Relaxed crystal structures

Cd3BeCr8S16 (P63mc), relaxed in r2SCAN:
{"group": "P6_3mc", "cell": {"a": 7.199, "c": 23.362}, "sites": [["Be", "2b", "1/3", "2/3", 0.5382], ["Cd", "2b", "1/3", "2/3", 0.0931], ["Cd", "2b", "1/3", "2/3", 0.281], ["Cd", "2a", 0, 0, 0.3423], ["Cr", "2a", 0, 0, 0.0541], ["Cr", "2b", "1/3", "2/3", 0.8102], ["Cr", "6c", 0.8334, 0.1666, 0.1825], ["Cr", "6c", 0.5008, 0.4992, 0.4386], ["S", "6c", 0.8229, 0.1771, -0.0009], ["S", "2b", "1/3", "2/3", 0.9882], ["S", "6c", 0.1443, 0.8557, 0.1229], ["S", "2b", "1/3", "2/3", 0.6279], ["S", "6c", 0.5195, 0.4805, 0.2423], ["S", "2a", 0, 0, 0.2353], ["S", "6c", 0.8128, 0.1872, 0.3777], ["S", "2b", "1/3", "2/3", 0.3875]]}

Cd3CoCr8S16 (P63mc), relaxed in r2SCAN:
{"group": "P6_3mc", "cell": {"a": 7.21, "c": 23.398}, "sites": [["Co", "2b", "1/3", "2/3", 0.5378], ["Cd", "2b", "1/3", "2/3", 0.0964], ["Cd", "2b", "1/3", "2/3", 0.2837], ["Cd", "2a", 0, 0, 0.345], ["Cr", "2a", 0, 0, 0.056], ["Cr", "2b", "1/3", "2/3", 0.8128], ["Cr", "6c", 0.8333, 0.1667, 0.1856], ["Cr", "6c", 0.5011, 0.4989, 0.4411], ["S", "6c", 0.8315, 0.1685, -0.0018], ["S", "2b", "1/3", "2/3", 0.991], ["S", "6c", 0.144, 0.856, 0.1255], ["S", "2b", "1/3", "2/3", 0.633], ["S", "6c", 0.5194, 0.4806, 0.2453], ["S", "2a", 0, 0, 0.2384], ["S", "6c", 0.8123, 0.1877, 0.3801], ["S", "2b", "1/3", "2/3", 0.3903]]}

CdCoCr4S8 (F-43m), relaxed in r2SCAN:
{"group": "F-43m", "cell": {"a": 10.101}, "sites": [["Cd", "4a", 0, 0, 0], ["Co", "4c", 0.25, 0.25, 0.25], ["Cr", "16e", 0.6243, 0.6243, 0.6243], ["S", "16e", 0.3832, 0.3832, 0.3832], ["S", "16e", 0.8598, 0.8598, 0.8598]]}

Cd3CoFeCr7S16 (P63mc), relaxed in r2SCAN:
{"group": "P6_3mc", "cell": {"a": 7.225, "c": 23.451}, "sites": [["Co", "2b", "1/3", "2/3", 0.5384], ["Cd", "2b", "1/3", "2/3", 0.0972], ["Cd", "2b", "1/3", "2/3", 0.2828], ["Cd", "2a", 0, 0, 0.3451], ["Fe", "2a", 0, 0, 0.0537], ["Cr", "2b", "1/3", "2/3", 0.8125], ["Cr", "6c", 0.834, 0.166, 0.1861], ["Cr", "6c", 0.5012, 0.4988, 0.4402], ["S", "6c", 0.83, 0.17, -0.0023], ["S", "2b", "1/3", "2/3", 0.991], ["S", "6c", 0.1448, 0.8552, 0.1269], ["S", "2b", "1/3", "2/3", 0.6332], ["S", "6c", 0.5198, 0.4802, 0.2456], ["S", "2a", 0, 0, 0.2388], ["S", "6c", 0.8124, 0.1876, 0.3799], ["S", "2b", "1/3", "2/3", 0.3896]]}

Cd3NiCr8S16 (Cc), relaxed in r2SCAN:
{"group": "Cc", "cell": {"a": 7.204, "b": 12.525, "c": 23.267, "beta": 90.31}, "sites": [["Cd", "4a", 0, 0.0012, 0], ["Cd", "4a", 0.0002, 0.3354, 0.9377], ["Cd", "4a", 0.4955, 0.165, 0.2518], ["Ni", "4a", 0.4869, 0.1721, 0.6912], ["Cr", "4a", 0.0011, 0.3313, 0.4672], ["Cr", "4a", 0.0013, 0.4969, 0.5956], ["Cr", "4a", 0.2489, 0.0851, 0.8394], ["Cr", "4a", 0.2487, 0.4151, 0.3393], ["Cr", "4a", 0.2523, 0.2482, 0.5979], ["Cr", "4a", 0.2531, 0.2508, 0.0959], ["Cr", "4a", 0.4947, 0.4977, 0.2095], ["Cr", "4a", 0.4986, 0.3349, 0.8392], ["S", "4a", 0.0002, 0.335, 0.045], ["S", "4a", 0, 0.4786, 0.3996], ["S", "4a", 0.0019, 0.1862, 0.5353], ["S", "4a", 0.002, 0.332, 0.646], ["S", "4a", 0.0035, 0.1649, 0.1526], ["S", "4a", 0.2127, 0.0697, 0.2795], ["S", "4a", 0.2202, 0.4037, 0.5353], ["S", "4a", 0.221, 0.2581, 0.3992], ["S", "4a", 0.2384, 0.4135, 0.1541], ["S", "4a", 0.2504, 0.0804, 0.6527], ["S", "4a", 0.2788, 0.242, 0.8993], ["S", "4a", 0.2811, 0.4298, 0.7796], ["S", "4a", 0.2828, 0.096, 0.034], ["S", "4a", 0.4981, 0.1684, 0.7861], ["S", "4a", 0.4976, 0.3545, 0.2795], ["S", "4a", 0.4993, 0.4986, 0.3927]]}

Cd6BeNiCr16S32 (Cm), relaxed in r2SCAN:
{"group": "Cm", "cell": {"a": 12.466, "b": 7.219, "c": 23.316, "beta": 90.19}, "sites": [["Ni", "2a", 0.6575, 0, 0.0361], ["Be", "2a", 0.3334, 0, 0.5401], ["Cd", "2a", 0.3305, 0, 0.0964], ["Cd", "2a", 0.332, 0, 0.2826], ["Cd", "2a", -0.0007, 0, 0.344], ["Cd", "2a", 0.6667, 0, 0.5952], ["Cd", "2a", 0.6686, 0, 0.7829], ["Cd", "2a", 0.0011, 0, 0.845], ["Cr", "2a", -0.0036, 0, 0.0543], ["Cr", "2a", 0.8316, 0, 0.184], ["Cr", "4b", 0.5818, 0.2497, 0.1839], ["Cr", "2a", 0.6656, 0, 0.3119], ["Cr", "2a", 0.5003, 0, 0.4404], ["Cr", "4b", 0.7491, 0.2487, 0.4404], ["Cr", "2a", 0.0003, 0, 0.556], ["Cr", "2a", 0.1676, 0, 0.6847], ["Cr", "4b", 0.4178, 0.2503, 0.6846], ["Cr", "2a", 0.3356, 0, 0.8122], ["Cr", "2a", 0.5026, 0, 0.9427], ["Cr", "4b", 0.2525, 0.2479, 0.9406], ["S", "2a", 0.8262, 0, 0.9988], ["S", "4b", 0.5849, 0.2542, 0.9974], ["S", "2a", 0.3353, 0, 0.9908], ["S", "2a", 0.1413, 0, 0.1241], ["S", "4b", 0.9258, 0.2159, 0.1242], ["S", "2a", 0.6648, 0, 0.1308], ["S", "2a", 0.518, 0, 0.2438], ["S", "4b", 0.7391, 0.2206, 0.244], ["S", "2a", -0.0012, 0, 0.2371], ["S", "2a", 0.8122, 0, 0.3796], ["S", "4b", 0.5927, 0.219, 0.3794], ["S", "2a", 0.3323, 0, 0.3893], ["S", "2a", 0.1769, 0, 0.501], ["S", "4b", 0.4114, 0.2341, 0.5011], ["S", "2a", 0.6666, 0, 0.4901], ["S", "2a", 0.8562, 0, 0.625], ["S", "4b", 0.073, 0.2161, 0.625], ["S", "2a", 0.3342, 0, 0.63], ["S", "2a", 0.4823, 0, 0.7442], ["S", "4b", 0.2613, 0.2206, 0.7445], ["S", "2a", 0.0011, 0, 0.7377], ["S", "2a", 0.1899, 0, 0.8789], ["S", "4b", 0.4087, 0.2177, 0.8802], ["S", "2a", 0.6682, 0, 0.8899]]}

Cd6BeCoCr16S32 (P3m1), relaxed in r2SCAN:
{"group": "P3m1", "cell": {"a": 7.205, "c": 23.381}, "sites": [["Co", "1c", "2/3", "1/3", 0.0379], ["Be", "1b", "1/3", "2/3", 0.541], ["Cd", "1b", "1/3", "2/3", 0.0965], ["Cd", "1b", "1/3", "2/3", 0.2842], ["Cd", "1a", 0, 0, 0.3451], ["Cd", "1c", "2/3", "1/3", 0.5959], ["Cd", "1c", "2/3", "1/3", 0.7833], ["Cd", "1a", 0, 0, 0.845], ["Cr", "1a", 0, 0, 0.0561], ["Cr", "3d", 0.8332, 0.1668, 0.1858], ["Cr", "1c", "2/3", "1/3", 0.3133], ["Cr", "3d", 0.5008, 0.4992, 0.4416], ["Cr", "1a", 0, 0, 0.5569], ["Cr", "3d", 0.1665, 0.8335, 0.6852], ["Cr", "1b", "1/3", "2/3", 0.8125], ["Cr", "3d", 0.4989, 0.5011, 0.941], ["S", "3d", 0.8315, 0.1685, 0.9981], ["S", "1b", "1/3", "2/3", 0.9909], ["S", "3d", 0.144, 0.856, 0.1256], ["S", "1c", "2/3", "1/3", 0.133], ["S", "3d", 0.5194, 0.4806, 0.2456], ["S", "1a", 0, 0, 0.2385], ["S", "3d", 0.8129, 0.1871, 0.3808], ["S", "1b", "1/3", "2/3", 0.3906], ["S", "3d", 0.1771, 0.8229, 0.5021], ["S", "1c", "2/3", "1/3", 0.4912], ["S", "3d", 0.8557, 0.1443, 0.6257], ["S", "1b", "1/3", "2/3", 0.6307], ["S", "3d", 0.4805, 0.5195, 0.7449], ["S", "1a", 0, 0, 0.7381], ["S", "3d", 0.1877, 0.8123, 0.8799], ["S", "1c", "2/3", "1/3", 0.89]]}

CdCr2S3 (Cc), relaxed in r2SCAN:
{"group": "Cc", "cell": {"a": 6.769, "b": 11.977, "c": 6.931, "beta": 109}, "sites": [["Cd", "4a", 0, 0.0823, 0], ["Cr", "4a", 0.0106, 0.4092, 0.012], ["Cr", "4a", -0.0132, 0.2552, 0.4893], ["S", "4a", 0.0993, 0.4233, 0.3728], ["S", "4a", 0.1182, 0.2567, 0.8526], ["S", "4a", 0.137, 0.0948, 0.3868]]}

Cd2Cr4TeS7 (R3m), relaxed in r2SCAN:
{"group": "R3m", "cell": {"a": 7.402, "c": 18.025}, "sites": [["Cd", "3a", 0, 0, 0.3965], ["Cd", "3a", 0, 0, 0.6165], ["Cr", "3a", 0, 0, -0.0051], ["Cr", "9b", 0.8283, 0.1717, 0.1605], ["Te", "3a", 0, 0, 0.2441], ["S", "3a", 0, 0, 0.7557], ["S", "9b", 0.1426, 0.8574, 0.0867], ["S", "9b", 0.8554, 0.1446, 0.9057]]}

Cd6BeCoCr16S32 (P3m1), relaxed in HSE06:
{"group": "P3m1", "cell": {"a": 7.216, "c": 23.384}, "sites": [["Co", "1c", "2/3", "1/3", 0.0398], ["Be", "1b", "1/3", "2/3", 0.5412], ["Cd", "1b", "1/3", "2/3", 0.0955], ["Cd", "1b", "1/3", "2/3", 0.2849], ["Cd", "1a", 0, 0, 0.3461], ["Cd", "1c", "2/3", "1/3", 0.5956], ["Cd", "1c", "2/3", "1/3", 0.7828], ["Cd", "1a", 0, 0, 0.8446], ["Cr", "1a", 0, 0, 0.0565], ["Cr", "3d", 0.8337, 0.1663, 0.1869], ["Cr", "1c", "2/3", "1/3", 0.3141], ["Cr", "3d", 0.5007, 0.4993, 0.442], ["Cr", "1a", 0, 0, 0.5572], ["Cr", "3d", 0.1666, 0.8334, 0.6848], ["Cr", "1b", "1/3", "2/3", 0.8116], ["Cr", "3d", 0.4983, 0.5017, 0.9397], ["S", "3d", 0.8321, 0.1679, 0.9968], ["S", "1b", "1/3", "2/3", 0.9899], ["S", "3d", 0.1438, 0.8562, 0.1261], ["S", "1c", "2/3", "1/3", 0.1361], ["S", "3d", 0.5195, 0.4805, 0.2465], ["S", "1a", 0, 0, 0.2391], ["S", "3d", 0.8126, 0.1874, 0.3814], ["S", "1b", "1/3", "2/3", 0.3913], ["S", "3d", 0.1779, 0.8221, 0.5023], ["S", "1c", "2/3", "1/3", 0.4911], ["S", "3d", 0.856, 0.144, 0.6255], ["S", "1b", "1/3", "2/3", 0.6308], ["S", "3d", 0.4804, 0.5196, 0.7442], ["S", "1a", 0, 0, 0.7374], ["S", "3d", 0.1881, 0.8119, 0.8789], ["S", "1c", "2/3", "1/3", 0.8895]]}

Cd6BeCoCr16S32 (Pmm2), relaxed in r2SCAN:
{"group": "Pmm2", "cell": {"a": 7.17, "b": 7.179, "c": 20.424}, "sites": [["Be", "1a", 0, 0, 0.9978], ["Co", "1b", 0, 0.5, 0.1208], ["Cd", "1d", 0.5, 0.5, 0.2414], ["Cd", "1c", 0.5, 0, 0.3675], ["Cd", "1a", 0, 0, 0.4959], ["Cd", "1b", 0, 0.5, 0.6243], ["Cd", "1d", 0.5, 0.5, 0.7531], ["Cd", "1c", 0.5, 0, 0.8773], ["Cr", "2h", 0.5, 0.249, 0.0587], ["Cr", "2e", 0.2433, 0, 0.1771], ["Cr", "2g", 0, 0.2515, 0.3038], ["Cr", "2f", 0.2499, 0.5, 0.4323], ["Cr", "2h", 0.5, 0.2501, 0.5601], ["Cr", "2e", 0.2497, 0, 0.6877], ["Cr", "2g", 0, 0.2472, 0.8166], ["Cr", "2f", 0.2439, 0.5, 0.9423], ["S", "2e", 0.2597, 0, 0.0577], ["S", "2g", 0, 0.2559, 0.938], ["S", "2f", 0.2707, 0.5, 0.0594], ["S", "2g", 0, 0.2353, 0.1843], ["S", "2h", 0.5, 0.2141, 0.1734], ["S", "2f", 0.2231, 0.5, 0.3141], ["S", "2e", 0.2204, 0, 0.295], ["S", "2h", 0.5, 0.2764, 0.4414], ["S", "2g", 0, 0.2767, 0.4227], ["S", "2e", 0.2768, 0, 0.5693], ["S", "2f", 0.2767, 0.5, 0.5508], ["S", "2g", 0, 0.2235, 0.6976], ["S", "2h", 0.5, 0.2238, 0.6788], ["S", "2f", 0.2187, 0.5, 0.8251], ["S", "2e", 0.2229, 0, 0.8055], ["S", "2h", 0.5, 0.2862, 0.9442]]}

Cd6BeCoCr16S32 (R3m), relaxed in r2SCAN:
{"group": "R3m", "cell": {"a": 14.378, "c": 17.622}, "sites": [["Be", "3a", 0, 0, 0.1259], ["Co", "3a", 0, 0, 0.8744], ["Cd", "9b", 0.1667, 0.8333, 0.4582], ["Cd", "9b", 0.8333, 0.1667, 0.5417], ["Cr", "3a", 0, 0, 0.4994], ["Cr", "9b", 0.8341, 0.1659, 0.1668], ["Cr", "9b", 0.9166, 0.0834, 0.3294], ["Cr", "9b", 0.0838, 0.9162, 0.6694], ["Cr", "18c", 0.6673, 0.5768, 0.3338], ["S", "3a", 0, 0, 0.2508], ["S", "9b", 0.9159, 0.0841, 0.0841], ["S", "3a", 0, 0, 0.7435], ["S", "9b", 0.0879, 0.9121, 0.9168], ["S", "9b", 0.1676, 0.8324, 0.5993], ["S", "9b", 0.0731, 0.9269, 0.4088], ["S", "18c", 0.3553, 0.4235, 0.4117], ["S", "9b", 0.8336, 0.1664, 0.401], ["S", "9b", 0.9268, 0.0732, 0.5901], ["S", "18c", 0.6456, 0.5768, 0.5888]]}
